Relaxed structures from a DFT study of B2H6 adsorbed on hydroxylated hexagonal La2O3(0001), with 10.0 OH per nm²

They can include metastable forms and reference structures, such as a clean host or a free molecule. Learned potentials proposed many of the starting structures, and made any amorphous part.

A slab (B2H18La36O60), relaxed in r2SCAN+rVV10 with the first 45 atoms held:
116
Lattice="11.7859 0 0 -5.893 10.2069 0 0 0 33" pbc="T T F"
O 1.963 1.134 5
O 5.891 1.134 5
O 9.82 1.134 5
O -0.001 4.536 5
O 3.927 4.536 5
O 7.856 4.536 5
O -1.966 7.938 5
O 1.963 7.938 5
O 5.891 7.938 5
La -0.001 2.267 5.603
La 3.928 2.267 5.603
La 7.856 2.267 5.603
La -1.965 5.67 5.603
La 1.963 5.67 5.603
La 5.892 5.67 5.603
La -3.93 9.072 5.603
La -0.001 9.072 5.603
La 3.928 9.072 5.603
O 3.926 0 7.106
O 7.855 0 7.106
O 11.784 0 7.106
O 1.962 3.402 7.106
O 5.891 3.402 7.106
O 9.82 3.402 7.106
O -0.002 6.805 7.106
O 3.926 6.805 7.106
O 7.855 6.805 7.106
La 1.96 1.131 8.585
La 5.888 1.131 8.585
La 9.817 1.131 8.585
La -0.005 4.533 8.585
La 3.924 4.533 8.585
La 7.853 4.533 8.585
La -1.969 7.936 8.585
La 1.96 7.936 8.585
La 5.888 7.936 8.585
O -0.004 2.265 9.241
O 3.924 2.265 9.241
O 7.853 2.265 9.241
O -1.968 5.668 9.241
O 1.96 5.668 9.241
O 5.889 5.668 9.241
O -3.933 9.07 9.241
O -0.004 9.07 9.241
O 3.924 9.07 9.241
O 5.878 1.05 11.014
O 1.89 1.158 11.041
O 9.892 1.179 11.042
O 5.884 7.932 10.963
O 3.97 4.571 11.108
O 7.779 4.575 11.082
O -1.912 7.88 11.117
O 1.944 7.907 11.132
O 0 4.56 11.251
La 3.903 2.214 11.678
La 7.854 2.221 11.684
La -2.062 5.633 11.743
La 5.886 5.781 11.738
La -3.96 9.071 11.745
La 0.001 9.073 11.659
La 3.99 9.114 11.748
La -0.003 2.25 11.8
La 2.04 5.644 11.753
O 5.848 2.794 13.202
O 6.051 9.859 13.247
O 2.473 3.177 13.324
O 9.186 3.263 13.334
O -4.047 7.12 13.299
O 4.044 7.302 13.328
O 3.634 0.127 13.408
O 8.147 0.26 13.395
H 5.871 3.657 13.688
O 0.055 8.674 13.993
O 1.739 5.801 14.144
O -1.649 5.866 14.109
O -0.115 2.352 14.34
O 5.832 5.196 14.264
La 1.911 1.276 14.694
La 5.9 7.822 14.748
La 5.895 0.784 14.754
La 8.071 4.742 14.782
La 9.607 1.43 14.877
La 3.669 4.568 14.872
La -1.986 8.02 14.92
La 2.111 7.997 14.897
La -0.006 4.625 15.164
O 4.14 2.232 15.699
O 7.371 2.541 15.727
O 4.363 9.459 15.789
O -4.075 9.387 15.897
O 3.889 6.613 16.232
O 7.946 6.634 16.321
O 0.064 6.884 16.279
O 1.821 3.526 16.391
O -1.924 3.639 16.378
O 1.698 9.946 16.379
H 7.484 2.272 16.645
H 3.87 9.387 16.615
O -1.11 9.665 16.559
H 4.042 2.219 16.655
H -4.097 8.944 16.75
H 0.974 9.805 17.006
H -1.855 10.094 16.987
H -0.033 7.351 17.114
H 3.906 6.697 17.189
H 1.955 3.446 17.338
H 9.583 3.662 17.297
H -3.687 6.627 17.269
H 6.085 4.585 17.498
H 4.198 4.093 18.077
B 5.344 3.862 18.311
H 5.758 2.748 18.355
B 6.426 5.199 18.615
H 6.004 6.31 18.599
H 7.567 4.965 18.865
H 5.668 4.479 19.42

A slab (B2H18La36O60), relaxed in r2SCAN+rVV10 with the first 45 atoms held:
116
Lattice="11.7859 0 0 -5.893 10.2069 0 0 0 33" pbc="T T F"
O 1.963 1.134 5
O 5.891 1.134 5
O 9.82 1.134 5
O -0.001 4.536 5
O 3.927 4.536 5
O 7.856 4.536 5
O -1.966 7.938 5
O 1.963 7.938 5
O 5.891 7.938 5
La -0.001 2.267 5.603
La 3.928 2.267 5.603
La 7.856 2.267 5.603
La -1.965 5.67 5.603
La 1.963 5.67 5.603
La 5.892 5.67 5.603
La -3.93 9.072 5.603
La -0.001 9.072 5.603
La 3.928 9.072 5.603
O 3.926 0 7.106
O 7.855 0 7.106
O 11.784 0 7.106
O 1.962 3.402 7.106
O 5.891 3.402 7.106
O 9.82 3.402 7.106
O -0.002 6.805 7.106
O 3.926 6.805 7.106
O 7.855 6.805 7.106
La 1.96 1.131 8.585
La 5.888 1.131 8.585
La 9.817 1.131 8.585
La -0.005 4.533 8.585
La 3.924 4.533 8.585
La 7.853 4.533 8.585
La -1.969 7.936 8.585
La 1.96 7.936 8.585
La 5.888 7.936 8.585
O -0.004 2.265 9.241
O 3.924 2.265 9.241
O 7.853 2.265 9.241
O -1.968 5.668 9.241
O 1.96 5.668 9.241
O 5.889 5.668 9.241
O -3.933 9.07 9.241
O -0.004 9.07 9.241
O 3.924 9.07 9.241
O 5.882 1.043 11.012
O 1.895 1.163 11.038
O 5.887 7.936 10.963
O 9.888 1.181 11.05
O 3.98 4.573 11.102
O 7.784 4.574 11.077
O -1.921 7.876 11.127
O 1.94 7.898 11.129
O -0.01 4.571 11.256
La 3.913 2.217 11.672
La 7.847 2.222 11.68
La 5.891 5.785 11.739
La -3.966 9.079 11.746
La 0 9.064 11.658
La 3.983 9.107 11.746
La 0.005 2.256 11.78
La -2.075 5.631 11.776
La 2.044 5.638 11.756
O 5.855 2.776 13.213
O 5.988 9.887 13.246
O 2.503 3.197 13.311
O -4.043 7.179 13.308
O 4.05 7.262 13.316
O 3.635 0.148 13.397
O 8.141 0.215 13.386
O 9.147 3.255 13.355
H 5.885 3.657 13.67
O 0.024 8.647 13.992
O 1.725 5.802 14.147
O 5.87 5.179 14.244
O -1.709 5.818 14.172
O -0.076 2.394 14.299
La 5.883 0.761 14.732
La 1.941 1.304 14.685
La 5.899 7.822 14.748
La 9.686 1.394 14.794
La 3.692 4.586 14.852
La 8.054 4.656 14.895
La -2.022 8 14.929
La 2.097 7.995 14.898
La 0 4.636 15.2
O 4.165 2.248 15.676
O 7.435 2.405 15.802
O 4.318 9.434 15.797
O -4.108 9.413 15.876
O 3.886 6.605 16.23
O 7.918 6.677 16.307
O 0.071 6.888 16.295
O 1.865 3.523 16.389
O -1.868 3.553 16.387
O 1.637 9.903 16.425
O -1.147 9.67 16.549
H 7.607 1.824 16.557
H 3.966 2.271 16.617
H 3.823 9.388 16.624
H -4.094 8.959 16.724
H 0.876 9.723 16.997
H -1.872 10.11 17
H -0.038 7.355 17.128
H 5.786 4.606 17.154
H 3.889 6.711 17.185
H 9.565 3.437 17.273
H 1.957 3.462 17.343
H 7.909 6.543 17.259
H 5.952 2.667 17.811
B 6.27 3.928 18.006
H 7.419 4.033 18.3
H 4.107 2.743 18.657
B 5.268 2.828 18.918
H 5.556 4.086 19.119
H 5.753 2.173 19.782

A slab (B2H18La36O60), relaxed in r2SCAN+rVV10 with the first 45 atoms held:
116
Lattice="11.7859 0 0 -5.893 10.2069 0 0 0 33" pbc="T T F"
O 1.963 1.134 5
O 5.891 1.134 5
O 9.82 1.134 5
O -0.001 4.536 5
O 3.927 4.536 5
O 7.856 4.536 5
O -1.966 7.938 5
O 1.963 7.938 5
O 5.891 7.938 5
La -0.001 2.267 5.603
La 3.928 2.267 5.603
La 7.856 2.267 5.603
La -1.965 5.67 5.603
La 1.963 5.67 5.603
La 5.892 5.67 5.603
La -3.93 9.072 5.603
La -0.001 9.072 5.603
La 3.928 9.072 5.603
O 3.926 0 7.106
O 7.855 0 7.106
O 11.784 0 7.106
O 1.962 3.402 7.106
O 5.891 3.402 7.106
O 9.82 3.402 7.106
O -0.002 6.805 7.106
O 3.926 6.805 7.106
O 7.855 6.805 7.106
La 1.96 1.131 8.585
La 5.888 1.131 8.585
La 9.817 1.131 8.585
La -0.005 4.533 8.585
La 3.924 4.533 8.585
La 7.853 4.533 8.585
La -1.969 7.936 8.585
La 1.96 7.936 8.585
La 5.888 7.936 8.585
O -0.004 2.265 9.241
O 3.924 2.265 9.241
O 7.853 2.265 9.241
O -1.968 5.668 9.241
O 1.96 5.668 9.241
O 5.889 5.668 9.241
O -3.933 9.07 9.241
O -0.004 9.07 9.241
O 3.924 9.07 9.241
O 5.882 1.043 11.012
O 1.895 1.163 11.038
O 9.888 1.181 11.05
O 5.887 7.936 10.963
O 3.981 4.574 11.102
O 7.784 4.574 11.077
O -1.921 7.876 11.127
O 1.94 7.898 11.129
O -0.01 4.57 11.256
La 3.913 2.217 11.672
La 7.847 2.221 11.68
La 5.891 5.785 11.739
La -3.966 9.079 11.746
La 0 9.064 11.658
La 3.983 9.106 11.746
La 0.005 2.256 11.78
La -2.075 5.63 11.775
La 2.044 5.638 11.756
O 5.856 2.776 13.213
O 5.987 9.887 13.246
O 2.504 3.197 13.312
O -4.043 7.179 13.308
O 4.05 7.262 13.316
O 3.636 0.149 13.397
O 8.141 0.214 13.386
O 9.148 3.254 13.353
H 5.885 3.657 13.67
O 0.025 8.647 13.992
O 1.725 5.802 14.147
O 5.871 5.179 14.244
O -1.708 5.818 14.171
O -0.075 2.394 14.298
La 5.884 0.76 14.731
La 1.943 1.304 14.686
La 5.899 7.822 14.748
La 9.688 1.393 14.792
La 3.693 4.586 14.853
La 8.055 4.655 14.895
La -2.022 7.999 14.928
La 2.097 7.995 14.899
La 0 4.637 15.2
O 4.168 2.249 15.678
O 7.438 2.403 15.799
O 4.317 9.433 15.796
O -4.109 9.413 15.876
O 3.886 6.605 16.231
O 7.919 6.676 16.307
O 0.07 6.888 16.295
O 1.865 3.522 16.389
O -1.867 3.552 16.386
O 1.637 9.903 16.426
O -1.147 9.67 16.547
H 7.609 1.82 16.554
H 3.971 2.27 16.619
H 3.823 9.387 16.624
H -4.094 8.96 16.724
H 0.874 9.722 16.996
H -1.872 10.11 17
H -0.038 7.355 17.128
H 5.791 4.604 17.161
H 3.89 6.711 17.186
H 9.565 3.435 17.271
H 1.957 3.46 17.342
H 7.91 6.542 17.258
H 5.963 2.663 17.807
B 6.28 3.923 18.008
H 7.43 4.029 18.297
H 4.123 2.73 18.664
B 5.285 2.817 18.919
H 5.57 4.075 19.123
H 5.775 2.159 19.778

A slab (B2H18La36O60), relaxed in r2SCAN+rVV10 with the first 45 atoms held:
116
Lattice="11.7859 0 0 -5.893 10.2069 0 0 0 33" pbc="T T F"
O 1.963 1.134 5
O 5.891 1.134 5
O 9.82 1.134 5
O -0.001 4.536 5
O 3.927 4.536 5
O 7.856 4.536 5
O -1.966 7.938 5
O 1.963 7.938 5
O 5.891 7.938 5
La -0.001 2.267 5.603
La 3.928 2.267 5.603
La 7.856 2.267 5.603
La -1.965 5.67 5.603
La 1.963 5.67 5.603
La 5.892 5.67 5.603
La -3.93 9.072 5.603
La -0.001 9.072 5.603
La 3.928 9.072 5.603
O 3.926 0 7.106
O 7.855 0 7.106
O 11.784 0 7.106
O 1.962 3.402 7.106
O 5.891 3.402 7.106
O 9.82 3.402 7.106
O -0.002 6.805 7.106
O 3.926 6.805 7.106
O 7.855 6.805 7.106
La 1.96 1.131 8.585
La 5.888 1.131 8.585
La 9.817 1.131 8.585
La -0.005 4.533 8.585
La 3.924 4.533 8.585
La 7.853 4.533 8.585
La -1.969 7.936 8.585
La 1.96 7.936 8.585
La 5.888 7.936 8.585
O -0.004 2.265 9.241
O 3.924 2.265 9.241
O 7.853 2.265 9.241
O -1.968 5.668 9.241
O 1.96 5.668 9.241
O 5.889 5.668 9.241
O -3.933 9.07 9.241
O -0.004 9.07 9.241
O 3.924 9.07 9.241
O 5.876 1.04 11.009
O 1.898 1.172 11.023
O 9.88 1.193 11.028
O 5.883 7.934 10.954
O 3.967 4.571 11.112
O 7.778 4.569 11.079
O 1.943 7.896 11.135
O -1.902 7.875 11.154
O 0.007 4.561 11.272
La 3.906 2.214 11.675
La 7.845 2.216 11.691
La -2.057 5.615 11.747
La 5.887 5.783 11.724
La -3.979 9.096 11.708
La 0.018 9.069 11.678
La 3.993 9.133 11.738
La -0.009 2.232 11.81
La 2.043 5.641 11.782
O 5.823 2.733 13.227
O 6.042 9.945 13.167
O 2.471 3.185 13.32
O 9.174 3.261 13.339
O -4.028 7.149 13.28
O 4.039 7.327 13.316
O 3.613 0.078 13.399
O 8.17 0.228 13.384
H 5.89 3.615 13.669
O 0.079 8.633 14.04
O -1.621 5.87 14.133
O 5.851 5.185 14.188
O 1.768 5.807 14.223
O -0.125 2.393 14.362
La 1.887 1.29 14.696
La -2.13 8.06 14.719
La 5.886 0.747 14.82
La 8.074 4.731 14.814
La 5.906 7.779 14.757
La 9.58 1.42 14.901
La 3.714 4.525 14.887
La 2.21 8.028 14.887
La 0.009 4.6 15.177
O 4.137 2.163 15.734
O 7.331 2.578 15.694
O -4.143 9.379 15.809
O 4.431 9.443 15.762
O 4.036 6.566 16.171
O -3.823 6.68 16.251
O 1.789 10.122 16.259
O 1.878 3.456 16.365
O -1.942 3.631 16.374
O 0.151 7.126 16.531
O -1.11 9.419 16.51
H 7.47 2.344 16.618
H -0.234 8.05 16.649
H 3.849 2.207 16.651
H -4.027 9.018 16.692
H 4.077 9.328 16.653
H 3.851 6.764 17.096
H 1.568 9.816 17.148
H -3.715 6.665 17.206
H 1.793 3.559 17.317
H -2.048 3.708 17.326
H -1.442 9.698 17.365
H 0.354 5.265 17.71
B 0.182 6.478 17.826
H 2.632 7.957 17.816
H 1.351 6.636 18.487
H -0.713 6.744 18.587
B 1.844 7.813 18.735
H 1.008 8.68 18.76
H 2.367 7.585 19.796

A slab (B2H18La36O60), relaxed in r2SCAN+rVV10 with the first 45 atoms held:
116
Lattice="11.7859 0 0 -5.893 10.2069 0 0 0 33" pbc="T T F"
O 1.963 1.134 5
O 5.891 1.134 5
O 9.82 1.134 5
O -0.001 4.536 5
O 3.927 4.536 5
O 7.856 4.536 5
O -1.966 7.938 5
O 1.963 7.938 5
O 5.891 7.938 5
La -0.001 2.267 5.603
La 3.928 2.267 5.603
La 7.856 2.267 5.603
La -1.965 5.67 5.603
La 1.963 5.67 5.603
La 5.892 5.67 5.603
La -3.93 9.072 5.603
La -0.001 9.072 5.603
La 3.928 9.072 5.603
O 3.926 0 7.106
O 7.855 0 7.106
O 11.784 0 7.106
O 1.962 3.402 7.106
O 5.891 3.402 7.106
O 9.82 3.402 7.106
O -0.002 6.805 7.106
O 3.926 6.805 7.106
O 7.855 6.805 7.106
La 1.96 1.131 8.585
La 5.888 1.131 8.585
La 9.817 1.131 8.585
La -0.005 4.533 8.585
La 3.924 4.533 8.585
La 7.853 4.533 8.585
La -1.969 7.936 8.585
La 1.96 7.936 8.585
La 5.888 7.936 8.585
O -0.004 2.265 9.241
O 3.924 2.265 9.241
O 7.853 2.265 9.241
O -1.968 5.668 9.241
O 1.96 5.668 9.241
O 5.889 5.668 9.241
O -3.933 9.07 9.241
O -0.004 9.07 9.241
O 3.924 9.07 9.241
O 5.89 1.032 11.027
O 1.894 1.164 11.035
O 5.887 7.934 10.964
O 9.879 1.176 11.058
O 3.99 4.583 11.079
O 7.789 4.577 11.07
O -1.927 7.876 11.13
O 1.934 7.898 11.138
O -0.017 4.579 11.273
La 3.911 2.229 11.661
La 7.852 2.235 11.676
La 5.894 5.78 11.736
La -3.969 9.086 11.747
La -0.008 9.051 11.662
La 3.985 9.101 11.75
La 0.006 2.258 11.771
La -2.083 5.631 11.799
La 2.053 5.628 11.763
O 5.86 2.813 13.163
O 5.947 9.87 13.24
O 2.517 3.246 13.285
O -4.032 7.234 13.323
O 4.044 7.268 13.326
O 3.673 0.192 13.378
O 9.129 3.257 13.373
O 8.105 0.224 13.454
H 5.902 3.687 13.639
O 0.012 8.662 14.037
O 1.743 5.835 14.147
O -0.048 2.395 14.245
O 5.9 5.185 14.226
O -1.729 5.818 14.195
La 5.87 0.801 14.628
La 1.976 1.345 14.697
La 5.904 7.837 14.739
La 9.718 1.417 14.793
La 3.729 4.593 14.882
La 2.093 7.968 14.918
La 8.043 4.627 14.98
La -2.043 7.981 14.962
La 0.023 4.623 15.169
O 4.152 2.209 15.581
O 7.425 2.301 15.814
O 4.156 9.432 15.824
O -4.154 9.433 15.851
O 3.882 6.66 16.231
O -1.776 3.458 16.332
O 1.856 3.514 16.336
O 7.897 6.698 16.308
O 0.046 6.875 16.284
H 4.215 2.349 16.538
O -1.155 9.692 16.572
H -4.083 9.057 16.733
H 4.074 9.117 16.73
O 1.303 9.631 16.791
H 0.272 9.608 16.93
H 5.225 4.369 17.102
H 4.2 0.024 17.157
B 7.381 2.672 17.167
H 2.188 3.388 17.23
H 9.694 3.402 17.238
H 3.999 6.474 17.167
H 7.782 6.528 17.248
H 0.044 7.155 17.203
H 7.536 0.174 17.3
H 7.711 3.83 17.427
H 6.054 2.587 17.641
H 7.844 1.892 17.999
B 5.285 3.561 18.013
H 4.246 2.932 18.176
H 5.725 4.022 19.03
